Relaxed surfaces of LiCr4N5 (I4/m)

Miller indices refer to the conventional cell with roughly a = 6.5 Å, c = 4.1 Å. A slab's termination, or an adsorbate's site, needn't be the most stable one. Unless it was free, the lattice is the bulk crystal's, which may come from another functional.

A (001) slab with H added as an adsorbate (40 Cr, 1 H, 10 Li and 50 N atoms, net moment 0.1 μB), relaxed in RPBE with the first 60 atoms held:
101
Lattice="6.4881 0 0 0.2801 13.0278 0 0 0 22.7122" pbc="T T F"
Li 0.005 0.067 5.766
N 5.894 4.363 5.845
Li 0.145 6.581 5.766
N 6.034 10.877 5.845
N 4.445 0.725 5.926
N 3.296 3.354 5.876
N 4.585 7.239 5.926
N 3.436 9.867 5.876
N 0.917 2.008 6.001
N 2.168 5.812 5.964
N 1.057 8.522 6.001
N 2.308 12.326 5.964
Cr 4.931 2.69 6.089
Cr 1.374 3.902 6.112
Cr 4.144 5.277 6.142
Cr 5.071 9.203 6.089
Cr 1.514 10.415 6.112
Cr 4.284 11.791 6.142
Cr 2.547 1.064 6.255
Cr 2.687 7.578 6.255
Cr 5.895 4.395 7.945
Cr 6.035 10.909 7.945
N 0.004 0.003 8.001
N 5.253 2.525 7.995
Cr 1.949 5.755 7.994
N 0.144 6.517 8.001
N 5.393 9.038 7.995
Cr 2.089 12.269 7.994
Cr 4.635 0.558 8.051
N 2.585 1.15 8.052
Cr 0.668 1.879 8.085
Li 3.272 3.256 8.101
N 1.313 3.88 8.059
N 4.031 5.247 8.071
Cr 4.775 7.072 8.051
N 2.725 7.664 8.052
Cr 0.808 8.393 8.085
Li 3.412 9.77 8.101
N 1.453 10.394 8.059
N 4.171 11.761 8.071
Cr 2.557 1.122 10.008
N 5.882 4.317 10.043
Cr 2.697 7.636 10.008
N 6.022 10.831 10.043
N 4.469 0.525 10.122
Cr 5.147 2.454 10.058
N 3.281 3.122 10.106
N 2.092 5.72 10.091
Li 6.595 6.379 10.106
N 4.609 7.039 10.122
Cr 5.287 8.968 10.058
N 3.421 9.636 10.106
N 2.232 12.234 10.091
Li 6.735 12.893 10.106
N 0.679 1.928 10.169
Cr 1.414 3.791 10.154
Cr 4.004 5.123 10.204
N 0.819 8.442 10.169
Cr 1.554 10.305 10.154
Cr 4.144 11.637 10.204
N 2.53 0.999 12.133
Li 3.311 3.006 12.108
Cr 5.905 4.346 12.089
Cr 1.936 5.684 12.142
N 2.678 7.517 12.13
N 5.392 8.897 12.145
Li 3.428 9.519 12.11
Cr 6.024 10.886 12.133
Cr 4.605 0.491 12.199
N 5.26 2.405 12.168
N 1.314 3.722 12.2
N 3.997 5.098 12.199
N 6.57 6.279 12.203
Cr 4.746 7.001 12.201
N 1.438 10.239 12.206
N 4.122 11.635 12.176
Cr 2.064 12.204 12.161
N 6.696 12.775 12.205
Cr 0.67 1.843 12.272
Cr 0.799 8.347 12.255
Cr 3.892 5.191 14.024
Cr 4.116 11.579 14.007
Cr 2.435 0.918 14.059
Cr 5.183 2.234 14.093
Cr 1.649 3.52 14.085
Cr 2.59 7.539 14.057
Cr 5.335 8.864 14.085
Cr 1.713 10.118 14.105
N 4.383 0.411 14.243
N 5.863 10.728 14.21
N 3.277 2.904 14.309
N 2.059 5.508 14.298
Li 6.567 6.347 14.332
N 4.516 6.958 14.258
N 3.403 9.46 14.289
N 2.21 12.033 14.285
N 0.671 1.873 14.369
N 5.623 4.22 14.361
N 0.811 8.4 14.357
Li 6.666 12.666 14.435
H 6.114 4.391 15.25

A (001) slab (40 Cr, 10 Li and 50 N atoms, net moment 0.5 μB), relaxed in RPBE with the first 60 atoms held:
100
Lattice="6.4881 0 0 0.2801 13.0278 0 0 0 22.7122" pbc="T T F"
Li 0.005 0.067 5.766
N 5.894 4.363 5.845
Li 0.145 6.581 5.766
N 6.034 10.877 5.845
N 4.445 0.725 5.926
N 3.296 3.354 5.876
N 4.585 7.239 5.926
N 3.436 9.867 5.876
N 0.917 2.008 6.001
N 2.168 5.812 5.964
N 1.057 8.522 6.001
N 2.308 12.326 5.964
Cr 4.931 2.69 6.089
Cr 1.374 3.902 6.112
Cr 4.144 5.277 6.142
Cr 5.071 9.203 6.089
Cr 1.514 10.415 6.112
Cr 4.284 11.791 6.142
Cr 2.547 1.064 6.255
Cr 2.687 7.578 6.255
Cr 5.895 4.395 7.945
Cr 6.035 10.909 7.945
N 0.004 0.003 8.001
N 5.253 2.525 7.995
Cr 1.949 5.755 7.994
N 0.144 6.517 8.001
N 5.393 9.038 7.995
Cr 2.089 12.269 7.994
Cr 4.635 0.558 8.051
N 2.585 1.15 8.052
Cr 0.668 1.879 8.085
Li 3.272 3.256 8.101
N 1.313 3.88 8.059
N 4.031 5.247 8.071
Cr 4.775 7.072 8.051
N 2.725 7.664 8.052
Cr 0.808 8.393 8.085
Li 3.412 9.77 8.101
N 1.453 10.394 8.059
N 4.171 11.761 8.071
Cr 2.557 1.122 10.008
N 5.882 4.317 10.043
Cr 2.697 7.636 10.008
N 6.022 10.831 10.043
N 4.469 0.525 10.122
Cr 5.147 2.454 10.058
N 3.281 3.122 10.106
N 2.092 5.72 10.091
Li 6.595 6.379 10.106
N 4.609 7.039 10.122
Cr 5.287 8.968 10.058
N 3.421 9.636 10.106
N 2.232 12.234 10.091
Li 6.735 12.893 10.106
N 0.679 1.928 10.169
Cr 1.414 3.791 10.154
Cr 4.004 5.123 10.204
N 0.819 8.442 10.169
Cr 1.554 10.305 10.154
Cr 4.144 11.637 10.204
N 2.525 1 12.14
Li 3.292 2.989 12.112
Cr 5.895 4.362 12.119
N 2.677 7.513 12.142
N 5.392 8.877 12.149
Li 3.433 9.509 12.113
Cr 6.029 10.887 12.144
Cr 4.616 0.49 12.217
N 5.249 2.377 12.157
N 1.312 3.721 12.22
N 3.983 5.097 12.16
Cr 1.93 5.684 12.164
N 6.566 6.248 12.21
Cr 4.749 7.006 12.217
N 1.442 10.235 12.213
N 4.113 11.619 12.17
Cr 2.067 12.203 12.161
N 6.691 12.759 12.214
Cr 0.666 1.854 12.272
Cr 0.808 8.357 12.263
Cr 4.039 5.204 13.959
Cr 4.123 11.641 13.982
Cr 2.423 0.956 14.069
Cr 5.179 2.337 14.1
Cr 1.639 3.543 14.127
Cr 2.563 7.497 14.071
Cr 5.344 8.858 14.093
Cr 1.756 10.092 14.117
N 4.383 0.415 14.243
N 5.626 4.247 14.227
N 4.541 6.96 14.25
N 5.819 10.734 14.205
N 3.263 2.864 14.34
N 2.137 5.519 14.287
N 3.411 9.446 14.317
N 2.226 12.034 14.287
N 0.662 1.885 14.363
Li 6.572 6.178 14.446
N 0.817 8.394 14.366
Li 6.67 12.687 14.446

A (001) slab with Cl added as an adsorbate (1 Cl, 40 Cr, 10 Li and 50 N atoms, net moment 2 μB), relaxed in RPBE with the first 60 atoms held:
101
Lattice="6.4881 0 0 0.2801 13.0278 0 0 0 22.7122" pbc="T T F"
Li 0.005 0.067 5.766
N 5.894 4.363 5.845
Li 0.145 6.581 5.766
N 6.034 10.877 5.845
N 4.445 0.725 5.926
N 3.296 3.354 5.876
N 4.585 7.239 5.926
N 3.436 9.867 5.876
N 0.917 2.008 6.001
N 2.168 5.812 5.964
N 1.057 8.522 6.001
N 2.308 12.326 5.964
Cr 4.931 2.69 6.089
Cr 1.374 3.902 6.112
Cr 4.144 5.277 6.142
Cr 5.071 9.203 6.089
Cr 1.514 10.415 6.112
Cr 4.284 11.791 6.142
Cr 2.547 1.064 6.255
Cr 2.687 7.578 6.255
Cr 5.895 4.395 7.945
Cr 6.035 10.909 7.945
N 0.004 0.003 8.001
N 5.253 2.525 7.995
Cr 1.949 5.755 7.994
N 0.144 6.517 8.001
N 5.393 9.038 7.995
Cr 2.089 12.269 7.994
Cr 4.635 0.558 8.051
N 2.585 1.15 8.052
Cr 0.668 1.879 8.085
Li 3.272 3.256 8.101
N 1.313 3.88 8.059
N 4.031 5.247 8.071
Cr 4.775 7.072 8.051
N 2.725 7.664 8.052
Cr 0.808 8.393 8.085
Li 3.412 9.77 8.101
N 1.453 10.394 8.059
N 4.171 11.761 8.071
Cr 2.557 1.122 10.008
N 5.882 4.317 10.043
Cr 2.697 7.636 10.008
N 6.022 10.831 10.043
N 4.469 0.525 10.122
Cr 5.147 2.454 10.058
N 3.281 3.122 10.106
N 2.092 5.72 10.091
Li 6.595 6.379 10.106
N 4.609 7.039 10.122
Cr 5.287 8.968 10.058
N 3.421 9.636 10.106
N 2.232 12.234 10.091
Li 6.735 12.893 10.106
N 0.679 1.928 10.169
Cr 1.414 3.791 10.154
Cr 4.004 5.123 10.204
N 0.819 8.442 10.169
Cr 1.554 10.305 10.154
Cr 4.144 11.637 10.204
N 2.551 1 12.145
N 5.256 2.367 12.139
Li 3.29 3.014 12.11
Cr 5.892 4.377 12.125
N 2.656 7.523 12.131
Li 3.402 9.531 12.143
Cr 6.028 10.84 12.109
Cr 4.591 0.495 12.197
Cr 0.658 1.8 12.249
N 1.298 3.723 12.199
N 3.98 5.118 12.176
Cr 1.916 5.7 12.151
N 6.543 6.237 12.203
Cr 4.762 7 12.216
N 5.387 8.911 12.173
N 4.142 11.624 12.153
Cr 2.052 12.17 12.179
N 6.742 12.802 12.22
Cr 0.825 8.403 12.28
N 1.447 10.239 12.273
Cr 3.975 5.06 14.011
Cr 4.232 11.833 13.956
Cr 2.45 1.111 14.07
Cr 5.239 2.359 14.075
Cr 1.558 3.638 14.091
Cr 2.554 7.427 14.058
Cr 5.304 8.793 14.11
N 5.748 4.203 14.203
N 4.524 6.907 14.228
N 5.637 10.779 14.233
N 2.382 12.056 14.221
N 4.45 0.509 14.26
N 3.266 2.972 14.288
N 2.061 5.523 14.275
N 0.776 8.357 14.335
N 0.69 1.87 14.362
N 3.397 9.258 14.353
Cr 1.834 9.998 14.424
Li 6.515 6.182 14.481
Li 0.308 12.665 14.601
Cl 1.481 10.352 16.641
